Relaxed structures from a DFT study of these cases:
- pentakis(dimethylamido)tantalum adsorbed on a full inhibitor layer of acetylacetone (enol) (bound by Hacac → C5H7O2* + ½ H2; 2.7 per nm²) on bare Cu(111)
- the reaction Ta(NMe2)5 → C10H29N5Ta* + H* (by C-H scission; Ta(NMe2)5 = pentakis(dimethylamido)tantalum) at a full inhibitor layer of acetylacetone (enol) (bound by Hacac → C5H7O2* + ½ H2; 2.7 per nm²) on bare Cu(111)
- the reaction [C5H7O2]* + Ta(NMe2)5 → NMe2* + [C5H7O2]Ta(NMe2)4* (Ta(NMe2)5 = pentakis(dimethylamido)tantalum) at a full inhibitor layer of acetylacetone (enol) (bound by Hacac → C5H7O2* + ½ H2; 2.7 per nm²) on bare Cu(111)
- the reaction Ta(NMe2)5 → Ta(NMe2)4* + NMe2* (Ta(NMe2)5 = pentakis(dimethylamido)tantalum) at a full inhibitor layer of acetylacetone (enol) (bound by Hacac → C5H7O2* + ½ H2; 2.7 per nm²) on bare Cu(111)
- pentakis(dimethylamido)tantalum adsorbed on a full inhibitor layer of acetylacetone (enol) (bound by Hacac → C5H7O2* + ½ H2; 2.7 per nm²), less one molecule per cell, on bare Cu(111)
- the reaction Ta(NMe2)5 → C10H29N5Ta* + H* (by C-H scission; Ta(NMe2)5 = pentakis(dimethylamido)tantalum) at a full inhibitor layer of acetylacetone (enol) (bound by Hacac → C5H7O2* + ½ H2; 2.7 per nm²), less one molecule per cell, on bare Cu(111)
- the reaction [C5H7O2]* + Ta(NMe2)5 → NMe2* + [C5H7O2]Ta(NMe2)4* (Ta(NMe2)5 = pentakis(dimethylamido)tantalum) at a full inhibitor layer of acetylacetone (enol) (bound by Hacac → C5H7O2* + ½ H2; 2.7 per nm²), less one molecule per cell, on bare Cu(111)
- the reaction Ta(NMe2)5 → Ta(NMe2)4* + NMe2* (Ta(NMe2)5 = pentakis(dimethylamido)tantalum) at a full inhibitor layer of acetylacetone (enol) (bound by Hacac → C5H7O2* + ½ H2; 2.7 per nm²), less one molecule per cell, on bare Cu(111)

They can include metastable forms and reference structures, such as a clean host or a free molecule. Learned potentials proposed many of the starting structures, and made any amorphous part.

A slab (C20Cu108H28O8), relaxed in r2SCAN+rVV10 with the first 54 atoms held:
164
Lattice="13.0813 0 0 -6.5407 11.3288 0 0 0 25" pbc="T T F"
Cu 2.907 0 6
Cu 7.267 0 6
Cu 11.628 0 6
Cu 0.727 1.259 6
Cu 5.087 1.259 6
Cu 9.448 1.259 6
Cu -1.454 2.518 6
Cu 2.907 2.518 6
Cu 7.267 2.518 6
Cu 0.727 3.776 6
Cu 5.087 3.776 6
Cu 9.448 3.776 6
Cu -1.454 5.035 6
Cu 2.907 5.035 6
Cu 7.267 5.035 6
Cu -3.634 6.294 6
Cu 0.727 6.294 6
Cu 5.087 6.294 6
Cu -1.454 7.553 6
Cu 2.907 7.553 6
Cu 7.267 7.553 6
Cu -3.634 8.811 6
Cu 0.727 8.811 6
Cu 5.087 8.811 6
Cu -5.814 10.07 6
Cu -1.453 10.07 6
Cu 2.907 10.07 6
Cu 1.454 0 8.056
Cu 5.814 0 8.056
Cu 10.174 0 8.056
Cu -0.727 1.259 8.056
Cu 3.634 1.259 8.056
Cu 7.994 1.259 8.056
Cu 1.454 2.518 8.056
Cu 5.814 2.518 8.056
Cu 10.174 2.518 8.056
Cu -0.727 3.776 8.056
Cu 3.634 3.776 8.056
Cu 7.994 3.776 8.056
Cu -2.907 5.035 8.056
Cu 1.454 5.035 8.056
Cu 5.814 5.035 8.056
Cu -0.727 6.294 8.056
Cu 3.634 6.294 8.056
Cu 7.994 6.294 8.056
Cu -2.907 7.553 8.056
Cu 1.454 7.553 8.056
Cu 5.814 7.553 8.056
Cu -5.087 8.811 8.056
Cu -0.727 8.811 8.056
Cu 3.634 8.811 8.056
Cu -2.907 10.07 8.056
Cu 1.454 10.07 8.056
Cu 5.814 10.07 8.056
Cu 2.164 1.245 10.075
Cu 6.519 1.243 10.079
Cu -0.022 2.518 10.134
Cu 4.353 2.496 10.082
Cu 8.703 2.492 10.058
Cu -2.175 3.772 10.11
Cu 2.16 3.755 10.092
Cu 6.539 3.774 10.11
Cu -0.009 5.027 10.15
Cu 4.346 5.003 10.065
Cu 8.706 5.031 10.084
Cu -2.179 6.277 10.123
Cu 2.175 6.284 10.119
Cu 6.556 6.284 10.101
Cu -0.006 7.534 10.138
Cu 4.355 7.542 10.072
Cu -4.362 7.559 10.095
Cu -2.185 8.791 10.122
Cu 2.175 8.792 10.125
Cu 6.541 8.802 10.107
Cu -0.004 10.044 10.107
Cu -4.369 10.068 10.086
Cu 4.347 10.078 10.113
Cu -2.187 11.32 10.079
Cu 2.166 11.303 10.096
Cu 6.509 11.308 10.134
Cu 10.903 1.247 10.151
Cu 9.372 3.715 12.029
Cu 5.084 6.207 12.049
Cu 2.918 0.021 12.112
Cu 7.224 0.015 12.14
Cu 0.745 1.242 12.119
Cu 5.075 1.241 12.147
Cu 9.377 1.248 12.101
Cu 2.924 2.469 12.12
Cu 7.226 2.472 12.128
Cu 5.07 3.712 12.136
Cu 2.969 4.972 12.104
Cu 9.398 6.271 12.072
Cu 2.964 7.495 12.126
Cu 7.209 7.505 12.123
Cu -3.608 8.844 12.127
Cu 5.116 8.801 12.065
Cu -5.81 10.114 12.142
Cu -1.48 10.103 12.136
Cu 2.857 10.126 12.139
Cu 11.587 2.476 12.202
Cu 0.749 3.69 12.164
Cu 7.217 4.94 12.198
Cu -1.524 5.018 12.185
Cu 0.73 6.279 12.15
Cu -1.509 7.599 12.184
Cu 0.677 8.891 12.176
Cu 5.08 11.318 12.279
O 3.802 8.735 13.677
O 7.991 8.714 13.682
O 1.179 4.944 13.769
O 1.086 7.671 13.753
O -1.705 3.597 13.908
O 7.904 5.968 13.862
O -1.583 6.359 13.876
O 11.464 0.02 14.328
H 5.052 6.515 14.472
H 8.872 2.662 14.79
C 4.32 8.451 14.832
C 10.645 3.787 14.939
C 1.083 5.075 15.038
H 3.398 6.533 15.041
C 1.042 7.562 15.024
C 7.961 8.649 14.969
C -2.058 6.238 15.055
C 7.566 6.202 15.071
H 10.283 1.703 15.168
C 4.37 7.004 15.185
H -2.297 8.347 15.214
H -5.407 10.739 15.249
H 6.192 4.607 15.312
C 9.792 2.647 15.393
H 0.303 3.147 15.386
H 0.16 9.449 15.425
C 5.033 10.777 15.441
H -3.769 10.185 15.493
C -2.491 5.023 15.599
H 1.905 9.423 15.556
H 2.024 3.296 15.697
C 1.041 6.322 15.678
C 7.676 7.471 15.658
C 4.826 9.402 15.702
C -4.818 9.926 15.681
C 1.06 3.802 15.823
C 1.002 8.851 15.786
H 7.796 4.266 15.919
C 7.035 5.043 15.858
C -2.156 7.489 15.875
H 4.727 6.828 16.198
H -0.556 1.179 16.286
H 9.517 2.718 16.446
H -1.212 7.628 16.406
H 10.074 5.064 16.55
C 11.965 0.308 16.624
H -2.956 7.44 16.609
H 7.515 7.546 16.726
H 5.124 9.046 16.679
H 0.993 6.325 16.759
H -4.983 9.861 16.755
H 0.862 3.958 16.882
H 6.718 5.325 16.861
H 0.928 8.707 16.863
H 11.058 0.663 17.122
H 6.004 11.08 17.359

A slab (C20Cu108H28O8), relaxed in r2SCAN+rVV10 with the first 54 atoms held:
164
Lattice="13.0813 0 0 -6.5407 11.3288 0 0 0 25" pbc="T T F"
Cu 2.907 0 6
Cu 7.267 0 6
Cu 11.628 0 6
Cu 0.727 1.259 6
Cu 5.087 1.259 6
Cu 9.448 1.259 6
Cu -1.454 2.518 6
Cu 2.907 2.518 6
Cu 7.267 2.518 6
Cu 0.727 3.776 6
Cu 5.087 3.776 6
Cu 9.448 3.776 6
Cu -1.454 5.035 6
Cu 2.907 5.035 6
Cu 7.267 5.035 6
Cu -3.634 6.294 6
Cu 0.727 6.294 6
Cu 5.087 6.294 6
Cu -1.454 7.553 6
Cu 2.907 7.553 6
Cu 7.267 7.553 6
Cu -3.634 8.811 6
Cu 0.727 8.811 6
Cu 5.087 8.811 6
Cu -5.814 10.07 6
Cu -1.453 10.07 6
Cu 2.907 10.07 6
Cu 1.454 0 8.056
Cu 5.814 0 8.056
Cu 10.174 0 8.056
Cu -0.727 1.259 8.056
Cu 3.634 1.259 8.056
Cu 7.994 1.259 8.056
Cu 1.454 2.518 8.056
Cu 5.814 2.518 8.056
Cu 10.174 2.518 8.056
Cu -0.727 3.776 8.056
Cu 3.634 3.776 8.056
Cu 7.994 3.776 8.056
Cu -2.907 5.035 8.056
Cu 1.454 5.035 8.056
Cu 5.814 5.035 8.056
Cu -0.727 6.294 8.056
Cu 3.634 6.294 8.056
Cu 7.994 6.294 8.056
Cu -2.907 7.553 8.056
Cu 1.454 7.553 8.056
Cu 5.814 7.553 8.056
Cu -5.087 8.811 8.056
Cu -0.727 8.811 8.056
Cu 3.634 8.811 8.056
Cu -2.907 10.07 8.056
Cu 1.454 10.07 8.056
Cu 5.814 10.07 8.056
Cu 2.164 1.235 10.137
Cu 10.891 1.25 10.071
Cu 6.539 1.255 10.084
Cu 0 2.493 10.105
Cu 4.352 2.508 10.109
Cu 8.703 2.521 10.096
Cu 2.166 3.744 10.091
Cu 6.532 3.774 10.117
Cu 10.888 3.775 10.083
Cu 0.001 5.02 10.074
Cu 4.363 5.021 10.116
Cu 8.704 5.033 10.114
Cu -2.195 6.283 10.098
Cu 2.18 6.285 10.087
Cu 0 7.537 10.076
Cu 4.357 7.539 10.094
Cu 8.702 7.536 10.141
Cu -2.186 8.797 10.091
Cu 2.184 8.808 10.117
Cu 6.53 8.793 10.134
Cu -4.371 10.051 10.093
Cu 0.002 10.057 10.069
Cu 4.345 10.05 10.111
Cu -6.535 11.325 10.113
Cu -2.2 11.308 10.087
Cu 2.184 11.303 10.105
Cu 6.537 6.289 10.169
Cu 11.596 0.023 12.08
Cu 5.084 1.212 12.094
Cu 9.436 1.259 12.105
Cu 7.268 2.449 12.131
Cu 11.592 2.521 12.102
Cu 9.471 3.732 12.115
Cu 0.703 3.785 12.124
Cu -1.417 5.015 12.101
Cu 2.856 4.983 12.099
Cu 5.04 6.235 12.148
Cu 0.708 6.272 12.128
Cu -1.417 7.533 12.128
Cu 2.829 7.522 12.111
Cu -3.562 8.769 12.118
Cu 0.699 8.789 12.12
Cu 5.058 8.842 12.138
Cu -1.403 10.042 12.1
Cu 7.214 10.077 12.127
Cu -3.585 11.326 12.134
Cu 0.704 11.307 12.114
Cu 0.66 1.267 12.198
Cu 2.896 2.503 12.169
Cu 5.024 3.722 12.175
Cu 7.245 5.016 12.173
Cu -3.553 6.296 12.167
Cu 7.279 7.564 12.228
Cu 2.851 10.08 12.203
O -4.303 10.081 13.612
O 8.826 5.139 13.722
O 4.289 7.443 13.653
O 6.543 3.649 13.768
O 1.085 1.562 14.051
O 3.382 10.047 14.116
O 7.17 7.755 14.216
H 11.602 0.989 14.674
H 6.032 10.853 14.698
H 3.234 5.201 14.827
H -1.972 10.608 14.819
C 6.952 3.293 14.938
C 8.968 4.75 14.939
C 3.838 7.237 14.853
C -3.976 9.968 14.868
H 3.407 0.587 15.037
H 6.105 1.374 14.981
H 4.941 5.441 15.114
C 12.399 0.471 15.224
C 0.567 1.301 15.194
H -2.023 4.982 15.167
C 2.957 9.545 15.195
C -2.902 10.888 15.335
C 3.954 5.842 15.353
C 7.572 8.046 15.371
O 3.023 2.893 15.524
C 8.099 3.832 15.537
H 1.134 10.547 15.547
C 6.136 2.26 15.628
H -2.962 6.399 15.605
C 3.215 8.223 15.611
H 5.097 2.606 15.716
C -2.94 5.307 15.673
C -4.56 9.042 15.712
H 9.086 0.099 16.111
C 2.1 10.433 16.053
H 12.056 0.258 16.236
H 6.895 6.213 16.247
C 1.123 1.758 16.384
H 3.759 5.757 16.421
H -2.746 10.836 16.411
C 2.321 2.524 16.482
H 8.33 3.514 16.545
C 6.963 7.268 16.51
H 6.538 1.987 16.603
H 2.842 7.924 16.581
H 10.172 4.996 16.716
H 5.944 7.635 16.665
H -4.269 9.095 16.752
H 1.93 10.031 17.051
H 0.62 1.485 17.302
H 7.517 7.386 17.441
C 2.803 2.862 17.884
H 3.177 3.885 17.903
H 3.645 2.207 18.129
H 2.035 2.734 18.647

A slab (C30Cu108H58N5O8Ta), relaxed in r2SCAN+rVV10 with the first 54 atoms held:
210
Lattice="13.0813 0 0 -6.5407 11.3288 0 0 0 30" pbc="T T F"
Cu 2.907 0 6
Cu 7.267 0 6
Cu 11.628 0 6
Cu 0.727 1.259 6
Cu 5.087 1.259 6
Cu 9.448 1.259 6
Cu -1.454 2.518 6
Cu 2.907 2.518 6
Cu 7.267 2.518 6
Cu 0.727 3.776 6
Cu 5.087 3.776 6
Cu 9.448 3.776 6
Cu -1.454 5.035 6
Cu 2.907 5.035 6
Cu 7.267 5.035 6
Cu -3.634 6.294 6
Cu 0.727 6.294 6
Cu 5.087 6.294 6
Cu -1.454 7.553 6
Cu 2.907 7.553 6
Cu 7.267 7.553 6
Cu -3.634 8.811 6
Cu 0.727 8.811 6
Cu 5.087 8.811 6
Cu -5.814 10.07 6
Cu -1.453 10.07 6
Cu 2.907 10.07 6
Cu 1.454 0 8.056
Cu 5.814 0 8.056
Cu 10.174 0 8.056
Cu -0.727 1.259 8.056
Cu 3.634 1.259 8.056
Cu 7.994 1.259 8.056
Cu 1.454 2.518 8.056
Cu 5.814 2.518 8.056
Cu 10.174 2.518 8.056
Cu -0.727 3.776 8.056
Cu 3.634 3.776 8.056
Cu 7.994 3.776 8.056
Cu -2.907 5.035 8.056
Cu 1.454 5.035 8.056
Cu 5.814 5.035 8.056
Cu -0.727 6.294 8.056
Cu 3.634 6.294 8.056
Cu 7.994 6.294 8.056
Cu -2.907 7.553 8.056
Cu 1.454 7.553 8.056
Cu 5.814 7.553 8.056
Cu -5.087 8.811 8.056
Cu -0.727 8.811 8.056
Cu 3.634 8.811 8.056
Cu -2.907 10.07 8.056
Cu 1.454 10.07 8.056
Cu 5.814 10.07 8.056
Cu 13.069 0.004 10.098
Cu 10.888 1.226 10.075
Cu 2.167 1.257 10.095
Cu 6.547 1.269 10.106
Cu 0.01 2.517 10.115
Cu 4.33 2.503 10.095
Cu 8.695 2.506 10.116
Cu 6.544 3.756 10.12
Cu 10.892 3.784 10.097
Cu -0.011 5.012 10.092
Cu 4.343 5.019 10.093
Cu 8.706 5.021 10.091
Cu -2.18 6.257 10.122
Cu 2.196 6.271 10.103
Cu 6.552 6.285 10.11
Cu 4.334 7.538 10.087
Cu 8.723 7.534 10.129
Cu 0.005 7.559 10.077
Cu -2.198 8.805 10.11
Cu 2.172 8.796 10.094
Cu 6.542 8.793 10.088
Cu -0.016 10.047 10.131
Cu -4.364 10.052 10.104
Cu 4.365 10.066 10.088
Cu -2.176 11.306 10.097
Cu 2.16 11.312 10.065
Cu 2.157 3.779 10.203
Cu 11.562 2.446 12.025
Cu 0.734 6.307 12.015
Cu 5.095 1.242 12.082
Cu 9.42 1.218 12.118
Cu 0.705 1.267 12.128
Cu 9.441 3.712 12.1
Cu 5.072 3.757 12.092
Cu 7.2 5.022 12.14
Cu -3.589 6.245 12.115
Cu 5.089 6.294 12.087
Cu -1.423 7.515 12.066
Cu 2.934 7.558 12.144
Cu 5.062 8.793 12.086
Cu 2.905 10.092 12.08
Cu 7.254 10.057 12.068
Cu -3.615 11.305 12.072
Cu 0.734 11.32 12.117
Cu 2.933 2.524 12.187
Cu -1.436 5.021 12.243
Cu 2.935 5.046 12.245
Cu 7.206 7.548 12.176
Cu -3.616 8.789 12.165
Cu 0.735 8.829 12.181
Cu -1.422 10.075 12.206
Cu 5.032 11.293 12.186
Cu 7.253 2.484 12.275
Cu 0.695 3.788 12.257
O 8.629 5.09 13.717
O 2.225 1.37 13.813
O 8.351 8.144 13.845
O 6.419 11.299 13.838
N -0.431 4.375 13.86
O 1.865 8.003 13.893
O -2.177 9.236 13.971
H 11.588 2.537 14.07
O 3.212 5.499 14.228
O 6.983 2.722 14.32
H 0.594 6.192 14.269
C -1.07 3.355 14.676
H 4.752 0.408 14.816
C 0.205 5.31 14.783
H -2.384 6.081 14.76
H 2.331 10.383 14.905
C 8.916 4.949 14.962
C 2.458 8.267 14.997
H 6.104 8.538 15.018
C -4.859 8.692 14.992
C -2.643 9.82 15.001
C -0.121 0.249 15.084
C 2.009 1.509 15.066
H 5.78 5.422 15.072
C 3.788 6.142 15.147
H -1.902 3.764 15.266
H 1.055 4.846 15.303
H 3.929 2.355 15.43
H -0.355 2.901 15.37
C 7.492 2.927 15.447
H 10.927 0.671 15.503
H 2.608 3.489 15.495
C -3.166 5.918 15.509
H 4.78 10.294 15.53
H -0.502 5.649 15.556
C 3.405 7.431 15.594
C -3.879 9.494 15.585
C 2.1 9.583 15.622
C -1.816 10.932 15.564
C 0.94 0.897 15.731
H -3.631 6.889 15.68
C 6.944 8.395 15.706
H -0.78 10.608 15.674
C 2.902 2.473 15.783
C 8.384 3.969 15.795
C 4.964 5.466 15.805
H 1.019 9.614 15.777
C 5.149 11.278 15.823
H 4.717 4.431 16.044
H 6.94 7.333 15.969
H 7.457 0.953 16.246
H -0.49 7.835 16.231
H -2.729 5.56 16.445
C 7.119 1.95 16.542
H 3.91 7.813 16.475
H -4.144 9.998 16.505
H -2.197 11.322 16.508
H 6.031 1.903 16.63
H 6.806 8.991 16.609
H 2.613 9.768 16.567
H 5.311 5.982 16.7
H 0.84 1.077 16.796
H 8.733 3.987 16.821
H 11.803 0.006 16.907
H 2.855 2.374 16.87
H -2.066 7.918 17.018
H 11.223 2.542 17.207
H 0.485 3.411 17.242
C -0.996 8.037 17.184
H 7.552 2.207 17.51
H -0.811 9.084 17.456
H 1.494 7.055 17.585
H 7.912 6.279 17.936
H -3.946 7.556 17.948
N -0.519 7.158 18.241
C 11.15 2.839 18.259
C 0.325 3.692 18.286
H 10.107 3.072 18.471
N -1.079 3.978 18.542
H 0.949 4.565 18.495
C 0.911 7.336 18.471
C 8.614 6.831 18.574
H 1.13 8.389 18.693
H 11.445 1.976 18.873
H 0.673 2.866 18.924
Ta -1.574 5.782 19.147
N 9.548 5.921 19.211
H 1.244 6.735 19.32
H 8.03 7.382 19.324
H 8.154 4.37 19.558
C 8.874 4.992 20.108
H 9.594 4.321 20.589
H 8.331 5.523 20.9
N -0.891 5.894 21.003
H -1.092 7.989 21.032
H -0.589 3.844 21.324
C -0.805 7.17 21.696
C -0.522 4.788 21.865
H 0.22 7.362 22.042
H 0.508 4.901 22.232
H -1.464 7.196 22.575
H -1.176 4.729 22.748

A slab (C30Cu108H58N5O8Ta), relaxed in r2SCAN+rVV10 with the first 54 atoms held:
210
Lattice="13.0813 0 0 -6.5407 11.3288 0 0 0 30" pbc="T T F"
Cu 2.907 0 6
Cu 7.267 0 6
Cu 11.628 0 6
Cu 0.727 1.259 6
Cu 5.087 1.259 6
Cu 9.448 1.259 6
Cu -1.454 2.518 6
Cu 2.907 2.518 6
Cu 7.267 2.518 6
Cu 0.727 3.776 6
Cu 5.087 3.776 6
Cu 9.448 3.776 6
Cu -1.454 5.035 6
Cu 2.907 5.035 6
Cu 7.267 5.035 6
Cu -3.634 6.294 6
Cu 0.727 6.294 6
Cu 5.087 6.294 6
Cu -1.454 7.553 6
Cu 2.907 7.553 6
Cu 7.267 7.553 6
Cu -3.634 8.811 6
Cu 0.727 8.811 6
Cu 5.087 8.811 6
Cu -5.814 10.07 6
Cu -1.453 10.07 6
Cu 2.907 10.07 6
Cu 1.454 0 8.056
Cu 5.814 0 8.056
Cu 10.174 0 8.056
Cu -0.727 1.259 8.056
Cu 3.634 1.259 8.056
Cu 7.994 1.259 8.056
Cu 1.454 2.518 8.056
Cu 5.814 2.518 8.056
Cu 10.174 2.518 8.056
Cu -0.727 3.776 8.056
Cu 3.634 3.776 8.056
Cu 7.994 3.776 8.056
Cu -2.907 5.035 8.056
Cu 1.454 5.035 8.056
Cu 5.814 5.035 8.056
Cu -0.727 6.294 8.056
Cu 3.634 6.294 8.056
Cu 7.994 6.294 8.056
Cu -2.907 7.553 8.056
Cu 1.454 7.553 8.056
Cu 5.814 7.553 8.056
Cu -5.087 8.811 8.056
Cu -0.727 8.811 8.056
Cu 3.634 8.811 8.056
Cu -2.907 10.07 8.056
Cu 1.454 10.07 8.056
Cu 5.814 10.07 8.056
Cu 2.173 1.245 10.071
Cu 10.902 1.222 10.101
Cu 6.534 1.254 10.064
Cu 0.002 2.519 10.106
Cu 4.367 2.523 10.092
Cu 8.719 2.506 10.062
Cu -2.173 3.785 10.096
Cu 2.138 3.767 10.099
Cu 6.54 3.776 10.133
Cu -0.019 5.019 10.109
Cu 4.374 5.014 10.122
Cu 8.695 5.028 10.118
Cu 2.187 6.283 10.077
Cu -0.014 7.543 10.052
Cu 4.363 7.525 10.094
Cu 8.728 7.533 10.138
Cu -2.2 8.8 10.119
Cu 2.186 8.807 10.077
Cu 6.538 8.802 10.099
Cu -4.366 10.048 10.123
Cu -0.032 10.066 10.089
Cu 4.354 10.07 10.123
Cu -2.198 11.306 10.11
Cu 2.173 11.303 10.096
Cu 6.524 11.316 10.117
Cu -2.189 6.245 10.154
Cu 6.533 6.273 10.166
Cu 0.744 6.339 12.045
Cu 2.946 0.054 12.107
Cu 5.102 1.247 12.09
Cu 9.423 1.241 12.117
Cu 0.71 1.324 12.089
Cu 7.293 2.45 12.081
Cu 2.917 2.549 12.083
Cu 11.588 2.472 12.056
Cu 9.472 3.701 12.064
Cu 2.893 5.012 12.085
Cu -1.416 7.498 12.088
Cu 2.862 7.518 12.086
Cu 7.21 7.522 12.132
Cu 0.682 8.81 12.056
Cu 5.085 8.801 12.077
Cu 2.839 10.108 12.141
Cu 7.223 10.062 12.116
Cu 0.707 11.326 12.118
Cu 5.068 3.714 12.21
Cu 0.751 3.803 12.245
Cu 7.281 4.983 12.226
Cu -3.568 6.223 12.184
Cu 5.034 6.271 12.2
Cu -3.6 8.761 12.177
Cu -1.413 10.086 12.201
Cu 11.612 0.008 12.257
Cu -1.412 4.989 12.336
O 1.506 0.122 13.643
O 3.399 8.823 13.659
O 7.964 8.535 13.765
N -0.256 4.388 13.913
O 8.463 5.666 13.927
O -2.484 9.387 13.887
O 6.303 3.917 13.95
H -1.176 2.492 14.215
H 0.7 6.264 14.23
O 4.677 6.385 14.183
O 5.229 11.08 14.31
H 1.051 9.621 14.661
H 3.696 0.592 14.783
C -0.587 3.248 14.754
C 0.446 5.338 14.765
C 2.91 8.653 14.84
C 1.573 0.391 14.901
H 6.261 1.43 14.859
H -2.231 5.455 14.891
C 6.871 3.447 14.985
C 8.789 5.04 14.992
C 8.055 8.501 15.036
H 0.319 2.753 15.13
C -2.677 9.315 15.141
H 2.367 10.692 15.078
H 2.828 2.064 15.165
H 1.388 4.917 15.154
C 4.008 6.449 15.24
C 1.95 9.704 15.289
C 2.863 0.985 15.37
H 5.961 8.446 15.373
C 8.045 3.987 15.54
C 5.716 11.222 15.457
C 6.25 2.231 15.61
H -1.179 3.553 15.634
H 3.799 4.375 15.627
C -3.027 5.493 15.646
H -0.172 5.622 15.636
H 6.779 6.918 15.597
C 3.186 7.538 15.621
H -1.029 10.575 15.631
C -3.876 8.901 15.73
C 0.513 0.219 15.779
H 5.202 2.431 15.844
C 6.866 7.992 15.782
H -3.133 6.541 15.941
H -0.767 8.867 15.922
C -1.507 9.668 16.008
C 4.108 5.269 16.177
H 1.674 9.615 16.341
H 3.038 0.832 16.435
H 8.436 3.514 16.432
H 10.472 0.408 16.525
H 6.775 1.901 16.507
H -2.749 4.89 16.509
H 5.153 5.119 16.463
H 2.69 7.474 16.58
H 4.353 10.029 16.588
C 4.767 11.04 16.624
H 0.731 0.38 16.827
H -3.919 8.884 16.812
H 6.934 8.179 16.854
H 3.491 5.386 17.07
H -1.782 9.794 17.055
H 0.448 7.47 17.233
H 0.998 3.229 17.414
H 10.6 2.943 17.57
H 2.753 3.207 17.633
H 5.254 11.187 17.588
H -1.093 6.811 17.797
C 1.799 2.92 18.092
C -0.181 7.317 18.12
H 1.775 1.825 18.161
H -1.006 2.246 18.238
C 11.165 2.788 18.497
H -0.45 8.306 18.511
H 9.703 5.082 18.626
H 2.429 7.372 18.76
N -1.595 4.053 19.134
N 0.51 6.539 19.129
H 10.555 2.153 19.157
N 1.639 3.52 19.41
C 10.295 4.806 19.508
C 1.729 7.192 19.586
H 3.712 3.634 19.813
Ta 0.133 4.724 19.796
H -2.508 5.735 20.018
H 1.504 8.161 20.052
H 9.652 4.228 20.185
C 2.786 3.245 20.26
H 2.241 6.577 20.333
H 2.918 2.163 20.396
H 2.656 3.701 21.242
N 0.067 4.864 21.769
H -0.065 6.95 21.929
H 0.117 2.77 21.968
C 0.014 3.663 22.589
C -0.101 6.065 22.565
H -0.934 3.589 23.14
H -1.062 6.063 23.099
H 0.829 3.653 23.328
H 0.692 6.15 23.321
